Relaxed point defects in TlGa3As4 (I-42m)

Each is one defect in a periodic cell, named by the atoms that it adds and removes. Nearby atoms may have rearranged, and its site needn't be the most stable one. Unless it was free, the lattice is the bulk crystal's, which may come from another functional.

One As vacancy (As23Ga18Tl6, charge -3), loosely relaxed in r2SCAN+rVV10:
47
Lattice="2.8936 -8.6809 -5.7729 2.8936 8.6809 -5.7729 8.6809 -2.8936 5.7729" pbc="T T T"
Ga 5.757 -2.931 -8.557
Ga 5.94 2.695 -8.559
As 7.167 -1.165 -7.552
As 4.496 -4.62 -7.18
As 4.359 1.33 -7.238
Tl 8.596 -2.744 -5.937
Ga 5.793 -0.098 -5.843
Tl 2.947 -3.011 -5.728
Ga 5.907 -6.069 -5.618
Tl 3.191 -8.398 -5.391
As 12.96 -4.484 -4.273
As 7.216 -4.398 -4.317
As 10.242 -1.371 -4.311
As 7.17 1.322 -4.332
As 4.462 -1.396 -4.238
As 4.435 4.44 -4.229
Ga 5.05 -7.328 -3.585
Ga 8.681 -5.797 -2.871
Ga 5.816 -2.955 -2.879
Ga 11.595 -2.966 -2.918
Ga 8.698 -0.025 -2.933
Ga 5.824 2.85 -2.937
Ga 2.902 -0.08 -2.842
As 7.175 -7.399 -1.773
As 10.049 -10.15 -1.454
As 10.09 -4.313 -1.489
As 4.24 -4.23 -1.46
As 7.375 -1.581 -1.524
As 4.349 1.457 -1.543
As 10.02 1.544 -1.533
As 7.301 4.253 -1.535
As 1.49 -1.517 -1.434
Ga 8.658 -8.663 -0.12
Tl 5.901 -5.811 -0.08
Ga 8.714 -2.953 0.006
Ga 2.936 -2.828 0.047
Ga 8.654 2.891 0.011
Tl 5.76 -0.169 0.087
Tl 11.531 0.014 0.051
As 10.089 -7.468 1.548
As 7.362 -4.293 1.546
As 7.326 1.495 1.527
As 10.026 -1.586 1.567
As 4.081 -1.426 1.678
Ga 5.746 -2.867 2.838
Ga 8.776 -5.823 2.914
Ga 8.644 -0.06 2.958

One As vacancy (As23Ga18Tl6, charge +1), relaxed in r2SCAN+rVV10:
47
Lattice="2.8936 -8.6809 -5.7729 2.8936 8.6809 -5.7729 8.6809 -2.8936 5.7729" pbc="T T T"
Ga 5.733 -2.879 -8.761
Ga 8.804 -0.274 -8.516
Ga 5.5 3.01 -8.522
As 4.357 -4.433 -7.397
As 7.073 -1.41 -7.285
As 4.349 1.294 -7.291
Ga 5.899 -5.678 -6.049
Tl 8.678 -2.958 -5.765
Ga 11.569 -0.075 -5.833
Ga 5.761 0.001 -5.781
Tl 8.672 2.87 -5.757
Tl 3.52 -8.046 -5.155
As 13.098 -4.276 -4.4
As 7.052 -4.527 -4.257
As 4.391 -1.369 -4.284
As 10.209 -1.381 -4.262
As 7.131 1.324 -4.258
As 4.442 4.431 -4.269
Ga 11.577 -2.99 -2.975
Ga 8.686 -5.853 -2.945
Ga 5.729 -2.912 -2.934
Ga 2.806 -0.088 -2.898
Ga 8.673 -0.03 -2.895
Ga 5.804 2.897 -2.918
As 7.295 -7.347 -1.562
As 4.221 -4.298 -1.552
As 9.998 -4.28 -1.576
As 7.287 -1.574 -1.557
As 4.259 1.458 -1.61
As 10.032 1.539 -1.544
As 7.34 4.24 -1.538
As 10.185 -10.13 -1.365
As 1.436 -1.39 -1.348
Ga 2.844 -2.88 -0.057
Ga 8.656 -2.92 -0.057
Tl 11.552 -5.794 -0.046
Tl 5.829 0.025 -0.01
Tl 11.519 0.018 0.036
Ga 8.768 2.962 -0.017
As 9.959 -7.296 1.472
As 7.327 -4.25 1.508
As 4.297 -1.593 1.478
As 9.993 -1.584 1.495
As 7.387 1.564 1.476
Ga 8.592 -0.079 2.865
Ga 8.693 -5.699 2.97
Ga 5.877 -2.876 2.967

One As vacancy (As23Ga18Tl6, charge -1), loosely relaxed in r2SCAN+rVV10:
47
Lattice="2.8936 -8.6809 -5.7729 2.8936 8.6809 -5.7729 8.6809 -2.8936 5.7729" pbc="T T T"
Ga 5.753 -2.796 -8.755
Ga 8.355 0.229 -8.617
Ga 5.959 2.592 -8.581
As 4.375 -4.382 -7.447
As 7.092 -1.397 -7.239
As 4.366 1.291 -7.227
Ga 5.715 -5.842 -6.048
Tl 8.611 -3.003 -5.745
Ga 5.716 -0.074 -5.735
Ga 11.581 -0.073 -5.742
Tl 2.873 2.911 -5.732
Tl 3.7 -7.855 -5.541
As 13.16 -4.164 -4.429
As 6.969 -4.627 -4.287
As 7.151 1.321 -4.294
As 4.444 4.458 -4.26
As 4.372 -1.446 -4.249
As 10.177 -1.429 -4.232
Ga 5.821 2.888 -2.954
Ga 8.637 -5.869 -2.914
Ga 5.727 -2.985 -2.894
Ga 11.605 -2.985 -2.918
Ga 2.834 -0.088 -2.911
Ga 8.647 -0.033 -2.885
Ga 11.64 2.884 -2.828
As 4.282 1.481 -1.651
As 10.002 -4.313 -1.554
As 7.33 4.255 -1.55
As 7.316 -7.403 -1.518
As 4.228 -4.306 -1.481
As 7.276 -1.594 -1.536
As 10.035 1.528 -1.535
As 10.11 -10.065 -1.45
As 1.477 -1.462 -1.401
Tl 11.511 -5.888 -0.006
Tl 5.87 -5.785 0.01
Ga 8.67 -2.926 -0.035
Ga 2.901 -2.847 -0.004
Tl 5.766 -0.002 0.001
Ga 8.809 3.026 -0.019
As 7.359 1.614 1.427
As 9.997 -1.562 1.505
As 10.125 -7.486 1.609
As 7.347 -4.236 1.56
As 4.13 -1.396 1.588
Ga 8.579 0 2.829
Ga 5.774 -2.8 2.926

One As vacancy (As23Ga18Tl6, charge -2, atomic moments summing to 0.6 μB), relaxed in r2SCAN+rVV10:
47
Lattice="2.8936 -8.6809 -5.7729 2.8936 8.6809 -5.7729 8.6809 -2.8936 5.7729" pbc="T T T"
Ga 5.748 -2.854 -8.716
Ga 6.131 2.455 -8.61
As 4.434 -4.459 -7.365
As 7.115 -1.359 -7.299
As 4.391 1.301 -7.251
Ga 5.631 -6.046 -5.852
Tl 8.604 -2.967 -5.765
Ga 5.723 -0.085 -5.758
Ga 11.619 -0.039 -5.756
Tl 3.427 -8.001 -5.451
As 13.083 -4.269 -4.392
As 7.001 -4.588 -4.31
As 10.212 -1.419 -4.26
As 7.156 1.32 -4.311
As 4.451 4.459 -4.272
As 4.391 -1.442 -4.249
Ga 5.813 2.875 -2.954
Ga 8.652 -5.817 -2.92
Ga 5.757 -2.982 -2.891
Ga 11.605 -2.98 -2.906
Ga 2.861 -0.072 -2.902
Ga 8.673 -0.034 -2.919
Ga 5.428 -8.253 -2.841
As 4.274 1.501 -1.623
As 10.031 1.536 -1.558
As 7.317 4.274 -1.573
As 10.079 -10.057 -1.502
As 7.342 -7.337 -1.493
As 4.214 -4.283 -1.497
As 10.034 -4.311 -1.53
As 7.31 -1.587 -1.546
As 1.446 -1.437 -1.429
Tl 11.541 -5.921 0.003
Tl 5.853 -5.731 0.01
Ga 8.687 -2.922 -0.027
Ga 2.88 -2.807 -0.021
Tl 5.765 -0.016 -0.018
Tl 11.563 0.026 0.012
Ga 8.757 2.995 -0.042
As 7.348 1.596 1.434
As 10.017 -1.547 1.5
As 10.177 -7.52 1.631
As 7.345 -4.214 1.566
As 4.071 -1.33 1.573
Ga 8.616 0.018 2.844
Ga 8.772 -5.805 2.921
Ga 5.729 -2.762 2.885

One As vacancy (As23Ga18Tl6, charge -4, atomic moments summing to 0.6 μB), loosely relaxed in r2SCAN+rVV10:
47
Lattice="2.8936 -8.6809 -5.7729 2.8936 8.6809 -5.7729 8.6809 -2.8936 5.7729" pbc="T T T"
Ga 5.753 -2.886 -8.581
As 7.214 -1.167 -7.554
As 4.399 1.352 -7.279
As 4.501 -4.574 -7.215
Tl 8.556 -2.788 -5.908
Ga 5.81 -0.087 -5.868
Tl 2.941 -3.002 -5.73
Tl 2.882 2.882 -5.734
Ga 5.771 -6.071 -5.576
Tl 3.192 -8.379 -5.415
As 12.947 -4.457 -4.297
As 7.188 -4.444 -4.287
As 10.243 -1.374 -4.318
As 7.17 1.324 -4.325
As 4.482 -1.389 -4.247
As 4.433 4.444 -4.224
Ga 4.997 -7.442 -3.582
Ga 3.077 -5.952 -2.905
Ga 5.825 -2.958 -2.866
Ga 11.596 -2.94 -2.923
Ga 8.71 -0.024 -2.935
Ga 5.811 2.843 -2.918
Ga 8.667 -5.814 -2.84
Ga 2.923 -0.077 -2.834
As 7.19 -7.449 -1.75
As 10.054 -10.145 -1.454
As 10.09 -4.296 -1.493
As 4.246 -4.244 -1.465
As 7.371 -1.561 -1.512
As 4.309 1.489 -1.506
As 10.031 1.54 -1.521
As 7.305 4.244 -1.533
As 1.512 -1.521 -1.427
Ga 8.663 -8.64 -0.113
Tl 5.911 -5.833 -0.094
Ga 8.718 -2.942 0.009
Ga 8.647 2.888 0.008
Ga 2.965 -2.842 0.058
Tl 5.731 -0.153 0.1
As 7.371 -4.297 1.537
As 7.321 1.5 1.532
As 10.066 -7.435 1.558
As 10.035 -1.582 1.576
As 4.107 -1.466 1.71
Ga 5.767 -2.886 2.834
Ga 8.779 -5.81 2.916
Ga 8.645 -0.047 2.961

One Ga vacancy (As24Ga17Tl6, charge -3), relaxed in r2SCAN+rVV10:
47
Lattice="2.8936 -8.6809 -5.7729 2.8936 8.6809 -5.7729 8.6809 -2.8936 5.7729" pbc="T T T"
Tl 5.799 -0.005 -11.512
Ga 5.891 -2.832 -8.632
Ga 8.626 -0.089 -8.622
Ga 5.683 2.837 -8.614
As 4.448 -4.379 -7.284
As 6.959 -1.168 -7.181
As 4.602 1.164 -7.187
Tl 8.586 -2.787 -5.896
Tl 2.997 2.795 -5.891
Ga 5.783 -5.773 -5.77
Ga 5.79 5.736 -5.787
Tl 3.009 -2.778 -5.639
Tl 8.564 2.773 -5.649
As 6.916 1.128 -4.394
As 7.135 -4.388 -4.254
As 10.18 -1.343 -4.281
As 4.65 -1.153 -4.348
As 4.43 4.394 -4.259
As 4.442 -7.122 -4.224
As 12.914 -4.431 -4.22
Ga 8.608 0.074 -2.957
Ga 5.866 2.821 -2.957
Ga 8.665 -5.753 -2.873
Ga 5.7 -2.847 -2.907
Ga 11.618 -2.779 -2.866
Ga 2.97 -0.071 -2.925
Ga 11.568 2.878 -2.882
As 10.046 -10.029 -1.522
As 7.286 -7.313 -1.533
As 4.252 -4.303 -1.52
As 10.086 -4.24 -1.521
As 7.343 -1.553 -1.539
As 1.544 -1.544 -1.516
As 10.03 1.515 -1.51
As 4.245 1.559 -1.523
As 7.306 4.25 -1.521
Ga 8.654 -8.664 -0.022
Ga 8.705 -2.896 -0.018
Tl 5.802 -0.001 -0.019
Ga 8.698 2.915 -0.013
As 10.038 -7.311 1.495
As 7.33 -4.266 1.494
As 4.252 -1.555 1.504
As 10.073 -1.543 1.521
As 7.336 1.561 1.529
Ga 5.797 -2.913 2.876
Ga 8.725 0.015 2.888

One Ga vacancy (As24Ga17Tl6, charge -2, atomic moments summing to 0.6 μB), relaxed in r2SCAN+rVV10:
47
Lattice="2.8936 -8.6809 -5.7729 2.8936 8.6809 -5.7729 8.6809 -2.8936 5.7729" pbc="T T T"
Ga 5.838 -2.846 -8.652
Ga 8.636 -0.042 -8.652
Ga 5.75 2.845 -8.641
As 4.43 -4.371 -7.283
As 4.606 1.162 -7.258
As 6.947 -1.149 -7.248
Tl 2.907 -8.678 -5.757
Ga 5.803 -5.753 -5.802
Tl 8.577 -2.771 -5.838
Tl 3.007 2.779 -5.817
Ga 5.788 5.74 -5.787
Tl 3.002 -2.789 -5.609
Tl 8.573 2.778 -5.645
As 4.647 -1.143 -4.362
As 6.931 1.132 -4.391
As 4.462 -7.108 -4.27
As 12.912 -4.441 -4.259
As 10.192 -1.327 -4.262
As 7.124 -4.384 -4.249
As 4.45 4.401 -4.241
Ga 8.669 -5.755 -2.873
Ga 11.6 -2.851 -2.881
Ga 5.7 -2.834 -2.907
Ga 2.974 -0.08 -2.918
Ga 8.61 0.075 -2.936
Ga 5.875 2.816 -2.944
Ga 11.569 2.876 -2.868
As 10.046 -10.024 -1.527
As 7.287 -7.303 -1.528
As 4.264 -4.294 -1.514
As 10.074 -4.256 -1.503
As 7.341 -1.554 -1.535
As 1.544 -1.546 -1.513
As 10.045 1.499 -1.498
As 4.253 1.556 -1.533
As 7.295 4.266 -1.517
Ga 8.661 -8.665 -0.022
Ga 8.693 -2.901 -0.006
Tl 5.789 -0.008 -0.016
Ga 8.678 2.898 -0.009
As 10.03 -7.326 1.514
As 7.326 -4.272 1.506
As 4.246 -1.56 1.512
As 10.065 -1.56 1.535
As 7.323 1.553 1.527
Ga 5.797 -2.908 2.882
Ga 8.72 0.024 2.888

One Tl vacancy (As24Ga18Tl5, charge -3), relaxed in r2SCAN+rVV10:
47
Lattice="2.8936 -8.6809 -5.7729 2.8936 8.6809 -5.7729 8.6809 -2.8936 5.7729" pbc="T T T"
Ga 5.697 -2.832 -8.746
As 4.445 -4.45 -7.321
As 7.142 -1.361 -7.328
As 4.437 1.36 -7.322
Tl 2.893 -2.944 -5.766
Tl 8.686 -2.895 -5.786
Ga 5.788 -0.007 -5.805
Ga 5.694 -5.873 -5.729
Tl 2.902 2.881 -5.749
As 4.198 -7.378 -4.518
As 13.162 -4.217 -4.484
As 7.122 -4.464 -4.273
As 10.252 -1.349 -4.261
As 7.143 1.355 -4.257
As 4.452 4.464 -4.254
As 4.43 -1.349 -4.247
Ga 5.703 -8.605 -3.009
Ga 2.972 -5.873 -3.016
Ga 11.666 -2.977 -2.983
Ga 8.679 -5.801 -2.887
Ga 5.783 -2.915 -2.892
Ga 8.708 0.004 -2.887
Ga 5.788 2.908 -2.875
Ga 2.821 -0.098 -2.799
As 7.306 -7.354 -1.546
As 4.224 -4.276 -1.542
As 10.059 -4.248 -1.538
As 7.324 -1.536 -1.514
As 4.228 1.536 -1.522
As 10.051 1.564 -1.51
As 7.371 4.252 -1.525
As 10.251 -10.241 -1.282
As 1.334 -1.324 -1.278
Ga 8.746 -8.747 -0.1
Ga 2.832 -2.83 -0.097
Tl 5.827 -5.759 -0.001
Ga 8.697 -2.904 0
Tl 5.772 0.017 0.041
Ga 8.773 2.97 0.066
As 10 -7.351 1.533
As 4.225 -1.565 1.529
As 7.37 1.554 1.533
As 7.349 -4.231 1.567
As 10.024 -1.551 1.559
Ga 8.796 -5.718 2.976
Ga 5.865 -2.774 2.967
Ga 8.589 -0.07 2.983

One interstitial As atom (As25Ga18Tl6, charge +1), loosely relaxed in r2SCAN+rVV10:
49
Lattice="2.8936 -8.6809 -5.7729 2.8936 8.6809 -5.7729 8.6809 -2.8936 5.7729" pbc="T T T"
As 7.487 -0.529 -9.349
Ga 5.594 -2.991 -8.62
Ga 5.708 3.007 -8.529
As 4.341 1.457 -7.251
As 4.317 -4.532 -7.241
As 6.801 -1.394 -7.177
Tl 8.698 -2.761 -5.835
Tl 8.548 2.958 -5.769
Ga 5.783 -5.811 -5.73
Ga 5.627 0.131 -5.695
As 4.094 -6.968 -4.331
As 7.155 -4.375 -4.306
As 12.909 -4.366 -4.275
As 10.255 -1.262 -4.293
As 4.389 -1.333 -4.214
As 7.092 1.392 -4.221
As 4.4 4.505 -4.202
Ga 8.829 5.558 -2.963
Ga 6.804 -8.839 -2.908
Ga 8.753 -5.665 -2.945
Ga 5.786 -2.88 -2.905
Ga 11.59 -2.819 -2.926
Ga 2.843 0 -2.869
Ga 8.721 0.059 -2.926
Ga 5.724 2.93 -2.868
As 9.808 -9.922 -1.724
As 10.09 -4.175 -1.551
As 7.412 -1.545 -1.621
As 7.291 4.289 -1.553
As 4.19 -4.126 -1.485
As 1.481 -1.46 -1.469
As 4.207 1.539 -1.506
As 10.001 1.619 -1.52
As 7.459 -7.113 -1.433
Tl 11.314 -11.42 -0.221
Tl 5.992 0.117 -0.185
Ga 8.735 -8.574 0.031
Tl 11.571 -5.734 -0.015
Ga 8.709 -2.871 -0.039
Tl 11.504 0.108 0.047
Ga 8.654 2.988 -0.018
Ga 2.843 -2.742 0.094
As 4.722 -1.73 1.285
As 7.459 -4.362 1.445
As 10.017 -1.529 1.517
As 7.36 1.61 1.496
As 10.089 -7.272 1.553
Ga 8.636 -0.015 2.83
Ga 8.737 -5.805 2.911

One interstitial As atom (As25Ga18Tl6, charge +3), relaxed in r2SCAN+rVV10:
49
Lattice="2.8936 -8.6809 -5.7729 2.8936 8.6809 -5.7729 8.6809 -2.8936 5.7729" pbc="T T T"
Ga 5.785 -2.91 -8.656
Ga 5.764 2.878 -8.681
Ga 8.538 0 -8.64
As 7.089 -1.369 -7.27
As 4.434 1.362 -7.313
As 4.48 -4.411 -7.236
Tl 2.913 -2.885 -5.761
Tl 8.658 -2.872 -5.773
Ga 5.749 0.007 -5.797
Tl 2.953 2.925 -5.792
Ga 5.785 -5.794 -5.748
Ga 11.569 -0.002 -5.698
Tl 8.507 3.018 -5.627
Tl 2.977 8.461 -5.62
As 4.408 -7.138 -4.268
As 7.128 -4.414 -4.268
As 10.199 -1.369 -4.251
As 4.438 -1.342 -4.257
As 4.462 4.485 -4.265
As 12.827 -4.512 -4.197
As 7.093 1.314 -4.23
As 8.688 -8.677 -2.999
Ga 5.801 -2.869 -2.93
Ga 11.553 -2.868 -2.87
Ga 2.907 0.013 -2.937
Ga 8.694 0.009 -2.913
Ga 5.774 2.908 -2.917
Ga 8.693 5.647 -2.881
Ga 8.674 -5.617 -2.846
As 4.262 -4.24 -1.591
As 7.39 -1.581 -1.572
As 1.541 -1.528 -1.594
As 10.066 1.512 -1.56
As 4.184 1.611 -1.575
As 10.099 -10.097 -1.478
As 7.264 -7.266 -1.48
As 10.066 -4.204 -1.458
As 7.269 4.233 -1.509
Tl 5.816 0.04 -0.289
Ga 2.841 -2.943 -0.135
Ga 8.737 2.914 -0.139
Ga 8.703 -2.862 0.014
As 10.065 -7.317 1.512
As 7.373 -4.257 1.499
As 4.224 -1.558 1.525
As 10.086 -1.514 1.487
As 7.388 1.59 1.596
Ga 8.69 -5.82 2.851
Ga 8.857 -0.015 2.925

One interstitial As atom (As25Ga18Tl6, charge -1), loosely relaxed in r2SCAN+rVV10:
49
Lattice="2.8936 -8.6809 -5.7729 2.8936 8.6809 -5.7729 8.6809 -2.8936 5.7729" pbc="T T T"
Ga 5.772 -2.887 -8.597
Ga 8.746 -0.081 -8.623
As 4.462 1.367 -7.334
As 4.436 -4.431 -7.226
As 7.143 -1.331 -7.24
As 12.455 -2.14 -6.481
Ga 5.592 5.757 -5.957
Ga 5.849 -5.78 -5.764
Tl 8.732 -2.845 -5.734
Ga 5.787 0.046 -5.742
Tl 3.193 -8.625 -5.576
Ga 11.64 -0.108 -5.47
As 4.436 -1.354 -4.265
As 7.12 1.476 -4.311
As 4.333 4.469 -4.298
As 7.174 -4.411 -4.219
As 12.983 -4.401 -4.194
As 4.613 -7.044 -4.079
As 10.058 -1.261 -4.057
Ga 8.803 -5.781 -2.979
Ga 5.712 2.931 -2.961
Ga 11.553 -2.861 -2.891
Ga 2.904 0.014 -2.93
Ga 2.934 -5.704 -2.841
Ga 5.728 -2.903 -2.847
Ga 8.467 0.108 -2.819
As 7.972 -7.874 -1.874
As 7.255 4.348 -1.677
As 1.444 -1.484 -1.633
As 4.221 1.573 -1.573
As 10.004 1.607 -1.585
As 10.022 -4.213 -1.523
As 7.238 -1.507 -1.475
As 4.269 -4.264 -1.42
Tl 6.01 -6.236 -0.47
Ga 8.783 3.158 -0.191
Tl 11.57 0.03 -0.122
Tl 11.541 -5.749 -0.014
Ga 8.626 -2.878 -0.017
Tl 5.758 0.086 0.045
As 7.218 -4.385 1.255
As 3.993 -1.528 1.258
As 7.477 1.761 1.284
As 10.094 -1.542 1.422
As 10.068 -7.254 1.587
Ga 5.588 -3.003 2.401
Ga 8.894 0.207 2.625
Ga 8.576 -5.695 2.789
As 6.801 -0.907 3.04

One interstitial As atom (As25Ga18Tl6, charge -3), relaxed in r2SCAN+rVV10:
49
Lattice="2.8936 -8.6809 -5.7729 2.8936 8.6809 -5.7729 8.6809 -2.8936 5.7729" pbc="T T T"
Ga 5.807 -3.025 -8.712
Ga 8.673 -0.126 -8.744
As 4.479 1.315 -7.432
As 7.138 -1.454 -7.35
As 4.646 -4.54 -7.203
Ga 5.791 -0.055 -5.881
Ga 5.937 -5.96 -5.802
Tl 8.723 -3.01 -5.828
Tl 8.669 2.896 -5.764
Tl 14.222 -3.27 -5.56
As 4.45 -7.276 -4.377
As 10.257 -1.366 -4.397
As 4.458 4.441 -4.419
As 7.09 -4.403 -4.264
As 4.494 -1.412 -4.335
As 7.121 1.306 -4.337
As 12.448 -4.923 -4.042
As 10.689 -6.557 -3.08
Ga 3.02 -5.837 -3.026
Ga 3.019 -0.077 -2.98
Ga 8.667 -0.114 -2.966
Ga 5.716 2.845 -3.026
Ga 11.486 -2.895 -2.916
Ga 5.893 -2.789 -2.902
Ga 8.507 -5.608 -2.746
As 10.242 1.497 -1.86
As 4.315 -4.259 -1.624
As 1.575 -1.485 -1.588
As 4.371 1.415 -1.632
As 7.324 4.146 -1.649
As 10.116 -10.145 -1.541
As 7.254 -7.354 -1.521
As 9.923 -4.041 -1.389
As 7.146 -1.283 -1.427
Ga 8.744 2.643 -0.354
Ga 8.754 -8.699 -0.153
Tl 11.631 -5.773 -0.192
Ga 2.944 -2.879 -0.153
Tl 11.577 -0.041 -0.118
Ga 8.557 -2.653 0.002
As 7.92 0.624 0.705
Tl 5.288 0.968 0.947
As 10.157 -7.375 1.355
As 4.31 -1.609 1.409
As 7.371 -4.225 1.468
As 10.17 -1.618 1.517
Ga 8.901 -5.758 2.689
Ga 5.792 -2.91 2.83
Ga 8.899 -0.154 2.996

One interstitial As atom (As25Ga18Tl6, charge +2, atomic moments summing to 0.5 μB), loosely relaxed in r2SCAN+rVV10:
49
Lattice="2.8936 -8.6809 -5.7729 2.8936 8.6809 -5.7729 8.6809 -2.8936 5.7729" pbc="T T T"
Ga 5.761 2.906 -8.665
Ga 5.767 -2.89 -8.635
Ga 8.593 0.004 -8.62
As 7.082 -1.343 -7.262
As 4.423 1.362 -7.307
As 4.464 -4.37 -7.186
Ga 5.743 0.021 -5.769
Tl 8.707 2.826 -5.789
Tl 2.938 2.929 -5.793
Ga 5.767 -5.768 -5.701
Tl 8.627 -2.853 -5.743
Tl 2.868 -2.845 -5.721
Ga 11.612 -0.036 -5.75
Tl 3.001 8.471 -5.584
As 10.199 -1.338 -4.262
As 7.1 1.37 -4.254
As 4.433 4.51 -4.271
As 4.416 -7.131 -4.22
As 12.813 -4.493 -4.186
As 7.122 -4.404 -4.221
As 4.419 -1.318 -4.226
Ga 5.751 -2.878 -2.898
Ga 11.515 -2.853 -2.857
Ga 2.867 0.023 -2.909
Ga 8.667 0.031 -2.936
Ga 5.763 2.939 -2.943
Ga 8.655 5.633 -2.87
Ga 8.676 -5.655 -2.83
As 7.382 -7.372 -1.56
As 7.386 -1.576 -1.582
As 1.538 -1.546 -1.573
As 10.053 1.52 -1.567
As 4.137 1.669 -1.589
As 4.286 -4.291 -1.539
As 7.232 4.238 -1.483
As 10.135 -10.156 -1.406
As 10.025 -4.181 -1.437
Tl 5.799 0.09 -0.389
Ga 2.869 -2.962 -0.144
Ga 8.74 2.921 -0.14
Ga 8.664 -2.842 0.059
As 10.035 -7.318 1.521
As 7.315 -4.261 1.494
As 4.138 -1.567 1.517
As 10.063 -1.487 1.508
As 7.42 1.681 1.602
As 6.076 -0.261 2.448
Ga 8.665 -5.788 2.848
Ga 8.86 -0.001 2.984

One interstitial As atom (As25Ga18Tl6, charge -2, atomic moments summing to 0.5 μB), loosely relaxed in r2SCAN+rVV10:
49
Lattice="2.8936 -8.6809 -5.7729 2.8936 8.6809 -5.7729 8.6809 -2.8936 5.7729" pbc="T T T"
Ga 5.818 -3.011 -8.705
Ga 8.646 -0.099 -8.708
As 4.476 1.321 -7.417
As 7.121 -1.434 -7.332
As 4.615 -4.496 -7.195
Ga 5.778 -0.037 -5.854
Ga 5.88 -5.904 -5.776
Tl 8.733 -2.965 -5.831
Tl 14.223 -3.257 -5.543
As 4.449 -7.279 -4.369
As 10.242 -1.356 -4.364
As 4.458 4.429 -4.394
As 7.146 -4.435 -4.299
As 4.499 -1.435 -4.329
As 7.129 1.325 -4.336
As 12.456 -4.906 -4.021
As 10.683 -6.578 -3.092
Ga 3.005 -5.84 -3.025
Ga 3.014 -0.119 -2.961
Ga 5.758 2.869 -3.008
Ga 5.902 -2.854 -2.92
Ga 11.486 -2.889 -2.902
Ga 8.663 -0.069 -2.948
Ga 8.513 -5.653 -2.783
As 10.248 1.522 -1.835
As 4.304 -4.27 -1.632
As 1.561 -1.501 -1.567
As 4.269 1.519 -1.64
As 7.329 4.198 -1.646
As 10.097 -10.15 -1.515
As 7.262 -7.363 -1.548
As 9.891 -4.049 -1.419
As 7.157 -1.333 -1.442
Ga 8.773 2.741 -0.366
Tl 11.595 -5.738 -0.185
Ga 2.928 -2.906 -0.157
Ga 8.733 -8.694 -0.137
Tl 11.582 -0.034 -0.107
Tl 5.777 -5.79 -0.017
Ga 8.569 -2.667 0.03
Tl 5.414 0.672 0.648
As 8.025 0.672 0.674
As 10.16 -7.369 1.346
As 7.372 -4.251 1.458
As 4.24 -1.631 1.473
As 10.184 -1.61 1.542
Ga 8.908 -5.766 2.683
Ga 5.828 -2.91 2.821
Ga 8.891 -0.167 3.053

One interstitial Ga atom (As24Ga19Tl6, charge +3), relaxed in r2SCAN+rVV10:
49
Lattice="2.8936 -8.6809 -5.7729 2.8936 8.6809 -5.7729 8.6809 -2.8936 5.7729" pbc="T T T"
Ga 5.792 -2.894 -8.682
Ga 5.747 2.882 -8.683
Ga 8.539 -0.009 -8.649
As 7.096 -1.378 -7.268
As 4.432 1.359 -7.305
As 4.469 -4.378 -7.244
Ga 5.802 -5.754 -5.769
Tl 8.675 -2.875 -5.767
Ga 5.75 -0.003 -5.803
Tl 2.934 2.905 -5.778
Tl 2.911 -2.874 -5.727
Ga 11.563 -0.006 -5.705
Tl 8.546 3.012 -5.652
Tl 2.994 8.505 -5.649
As 4.411 -7.105 -4.289
As 7.142 -4.411 -4.257
As 7.12 1.308 -4.262
As 4.458 4.46 -4.268
As 12.852 -4.47 -4.231
As 10.202 -1.367 -4.242
As 4.442 -1.326 -4.24
Ga 8.688 -8.694 -3.075
Ga 8.704 -5.637 -2.855
Ga 5.799 -2.87 -2.92
Ga 11.564 -2.865 -2.872
Ga 2.898 0.016 -2.913
Ga 8.693 0.006 -2.904
Ga 5.792 2.888 -2.934
Ga 11.567 2.865 -2.897
Ga 8.657 5.657 -2.869
As 4.262 -4.256 -1.599
As 1.544 -1.542 -1.583
As 4.201 1.597 -1.551
As 10.042 -10.052 -1.493
As 7.319 -7.322 -1.529
As 10.079 -4.207 -1.458
As 7.388 -1.586 -1.546
As 10.054 1.508 -1.537
As 7.267 4.215 -1.503
Tl 5.802 0.01 -0.252
Ga 2.862 -2.954 -0.123
Ga 8.725 2.903 -0.109
Ga 8.714 -2.871 0.024
As 10.039 -7.31 1.517
As 7.369 -4.244 1.513
As 4.198 -1.58 1.537
As 10.063 -1.51 1.514
As 7.369 1.589 1.572
Ga 8.82 0.025 2.932

One interstitial Ga atom (As24Ga19Tl6, charge +1), loosely relaxed in r2SCAN+rVV10:
49
Lattice="2.8936 -8.6809 -5.7729 2.8936 8.6809 -5.7729 8.6809 -2.8936 5.7729" pbc="T T T"
Ga 5.812 -2.871 -8.659
Ga 5.787 2.879 -8.644
As 7.154 -1.344 -7.292
As 4.43 1.343 -7.285
As 4.446 -4.306 -7.202
Ga 5.796 0.005 -5.788
Tl 2.917 2.915 -5.776
Ga 5.735 -5.703 -5.719
Tl 8.639 -2.871 -5.722
Tl 2.857 -2.842 -5.676
Ga 11.561 0.001 -5.748
Tl 8.68 2.888 -5.746
Tl 2.925 8.662 -5.747
As 12.939 -4.456 -4.262
As 4.45 4.495 -4.285
As 4.444 -7.136 -4.235
As 7.154 -4.44 -4.201
As 10.225 -1.365 -4.231
As 4.478 -1.341 -4.225
As 7.139 1.339 -4.239
Ga 5.794 2.939 -2.968
Ga 5.81 -8.67 -2.873
Ga 8.687 -5.834 -2.879
Ga 11.607 -2.906 -2.908
Ga 2.867 -0.041 -2.943
Ga 8.683 -0.014 -2.874
Ga 11.583 2.865 -2.857
Ga 5.785 -2.915 -2.848
Ga 8.6 5.681 -2.769
As 4.011 1.767 -1.729
As 10.079 -4.294 -1.57
As 10.03 -10.055 -1.466
As 7.329 -7.326 -1.489
As 4.246 -4.264 -1.501
As 1.549 -1.534 -1.53
As 7.292 -1.514 -1.479
As 10.026 1.532 -1.51
As 7.237 4.18 -1.431
Tl 5.525 0.298 -0.269
Ga 8.745 -2.971 -0.075
Ga 2.924 -2.859 -0.03
Ga 8.68 2.849 0.02
Ga 7.113 -1.333 1.369
As 7.339 -4.266 1.547
As 4.282 -1.501 1.51
As 10.049 -1.543 1.503
As 7.324 1.473 1.531
As 10.029 -7.345 1.552
Ga 8.79 0.045 3.028
